Relaxed structures: P-3m1 CaMg2N2(0001) on P-3m1 Ge2As2Te5(0001)

4 cells of CaMg2N2(0001) on 3 of Ge2As2Te5(0001), with [2-1-10] along [1-100]; the film is strained by +1.1% and +1.1% in the plane and −0.6% along its normal. The learned potential PET-MAD placed the film on the substrate, for up to three pairs of terminations. DFT then relaxed up to 6 Å on each side of the interface, with the rest of the substrate held and the rest of the film rigid, and the same atoms of each slab alone.

The interface (12 As, 12 Ca, 12 Ge, 24 Mg, 24 N and 30 Te atoms), relaxed in r2SCAN+rVV10:
114
Lattice="0 7.1205 0 -6.1665 -3.5602 0 0 0 64" pbc="T T F"
Te -4.11 -2.373 7.096
Te -6.165 1.187 7.096
Te -2.054 1.187 7.096
As -6.166 -3.559 8.661
As -4.11 0.002 8.661
As -2.055 3.562 8.661
Te -6.162 -1.186 10.487
Te -4.107 2.375 10.487
Te -2.051 5.935 10.487
Ge -4.111 -2.374 12.185
Ge -2.056 1.187 12.185
Ge 0 4.747 12.185
Te -4.111 0 13.959
Te 0 0 13.959
Te -2.056 3.56 13.959
Ge -2.056 -1.187 15.732
Ge -4.111 2.373 15.732
Ge 0 2.373 15.732
Te -4.111 -2.374 17.433
Te -2.056 1.187 17.433
Te 0 4.747 17.433
As -4.111 0 19.299
As 0 0 19.299
As -2.056 3.56 19.299
Te -2.056 -1.187 20.834
Te -4.111 2.373 20.834
Te 0 2.373 20.834
Te -4.111 -2.374 23.969
Te -2.056 1.187 23.969
Te 0 4.747 23.969
As -4.111 0 25.503
As 0 0 25.503
As -2.056 3.56 25.503
Te -2.056 -1.187 27.369
Te -4.111 2.373 27.369
Te 0 2.373 27.369
Ge -4.111 -2.374 29.07
Ge -2.056 1.187 29.07
Ge 0 4.747 29.07
Te -4.111 0 30.844
Te 0 0 30.844
Te -2.056 3.56 30.844
Ge -2.056 -1.187 32.617
Ge -4.111 2.373 32.617
Ge 0 2.373 32.617
Te -4.104 -2.337 34.343
Te -6.152 1.157 34.337
Te -2.106 1.177 34.331
As -4.113 -0.004 35.947
As -6.153 -3.551 36.258
As -2.05 3.572 36.288
Te -2.011 5.935 37.728
Te -0.065 2.312 37.808
Te -4.147 2.436 37.756
Mg -4.442 -0.078 40.57
Mg -1.35 1.699 40.559
Mg -4.447 3.492 40.562
Mg -1.356 5.274 40.569
N -3.424 -1.855 41.219
N -0.328 -0.072 41.231
N -3.405 1.695 41.216
N -0.331 3.497 41.221
Ca -2.389 3.484 42.747
Ca -5.475 -1.856 42.759
Ca -2.386 -0.075 42.757
Ca -5.47 1.709 42.755
N -4.446 -0.075 44.385
N -1.363 1.706 44.384
N -4.446 3.485 44.383
N -1.363 5.266 44.383
Mg -3.418 -1.856 44.922
Mg -0.336 -0.075 44.923
Mg -3.418 1.705 44.923
Mg -0.337 3.486 44.922
Mg -4.447 -0.075 46.614
Mg -1.363 1.705 46.614
Mg -4.447 3.485 46.614
Mg -1.363 5.266 46.614
N -3.419 -1.855 47.167
N -0.336 -0.075 47.167
N -3.419 1.705 47.167
N -0.336 3.485 47.167
Ca -5.474 -1.855 48.777
Ca -2.391 -0.075 48.777
Ca -5.474 1.705 48.777
Ca -2.391 3.485 48.777
N -4.446 -0.074 50.387
N -1.363 1.706 50.387
N -4.446 3.486 50.387
N -1.363 5.266 50.387
Mg -3.418 -1.855 50.94
Mg -0.335 -0.074 50.94
Mg -3.418 1.706 50.94
Mg -0.335 3.486 50.94
Mg -4.446 -0.075 52.616
Mg -1.363 1.705 52.616
Mg -4.446 3.485 52.616
Mg -1.363 5.265 52.616
N -3.418 -1.856 53.158
N -0.335 -0.076 53.158
N -3.418 1.704 53.158
N -0.335 3.484 53.158
Ca -5.466 -1.852 54.773
Ca -2.382 -0.072 54.773
Ca -5.466 1.709 54.773
Ca -2.382 3.489 54.773
N -4.443 -0.074 56.369
N -1.36 1.706 56.369
N -4.443 3.486 56.369
N -1.36 5.266 56.369
Mg -3.415 -1.853 56.951
Mg -0.332 -0.073 56.951
Mg -3.415 1.707 56.951
Mg -0.332 3.487 56.951

The strained slab of P-3m1 CaMg2N2(0001) alone (12 Ca, 24 Mg and 24 N atoms), relaxed in r2SCAN+rVV10:
60
Lattice="0 7.1205 0 -6.1665 -3.5602 0 0 0 30.24" pbc="T T F"
Mg -4.463 -0.076 6.94
Mg -1.379 1.704 6.94
Mg -4.462 3.484 6.94
Mg -1.379 5.264 6.94
N -3.435 -1.856 7.535
N -0.351 -0.076 7.535
N -3.434 1.704 7.535
N -0.351 3.484 7.535
Ca -5.489 -1.856 9.114
Ca -2.407 -0.075 9.114
Ca -5.49 1.704 9.114
Ca -2.406 3.484 9.114
N -4.462 -0.075 10.719
N -1.378 1.705 10.719
N -4.462 3.485 10.719
N -1.378 5.265 10.719
Mg -3.433 -1.855 11.274
Mg -0.351 -0.075 11.274
Mg -3.434 1.705 11.274
Mg -0.351 3.485 11.274
Mg -4.461 -0.075 12.957
Mg -1.378 1.705 12.957
Mg -4.461 3.485 12.957
Mg -1.378 5.265 12.957
N -3.434 -1.855 13.51
N -0.35 -0.075 13.51
N -3.434 1.705 13.51
N -0.35 3.485 13.51
Ca -5.489 -1.855 15.119
Ca -2.405 -0.075 15.119
Ca -5.489 1.705 15.119
Ca -2.405 3.485 15.119
N -4.461 -0.075 16.729
N -1.378 1.706 16.729
N -4.461 3.486 16.729
N -1.378 5.266 16.729
Mg -3.433 -1.855 17.282
Mg -0.35 -0.075 17.282
Mg -3.433 1.705 17.282
Mg -0.35 3.486 17.282
Mg -4.46 -0.076 18.959
Mg -1.377 1.704 18.959
Mg -4.46 3.485 18.959
Mg -1.377 5.265 18.959
N -3.433 -1.856 19.5
N -0.349 -0.076 19.5
N -3.433 1.704 19.5
N -0.349 3.484 19.5
Ca -5.48 -1.852 21.116
Ca -2.397 -0.072 21.116
Ca -5.48 1.708 21.116
Ca -2.397 3.488 21.116
N -4.457 -0.074 22.712
N -1.374 1.706 22.712
N -4.457 3.486 22.712
N -1.374 5.266 22.712
Mg -3.43 -1.854 23.293
Mg -0.346 -0.073 23.293
Mg -3.43 1.707 23.293
Mg -0.346 3.487 23.293
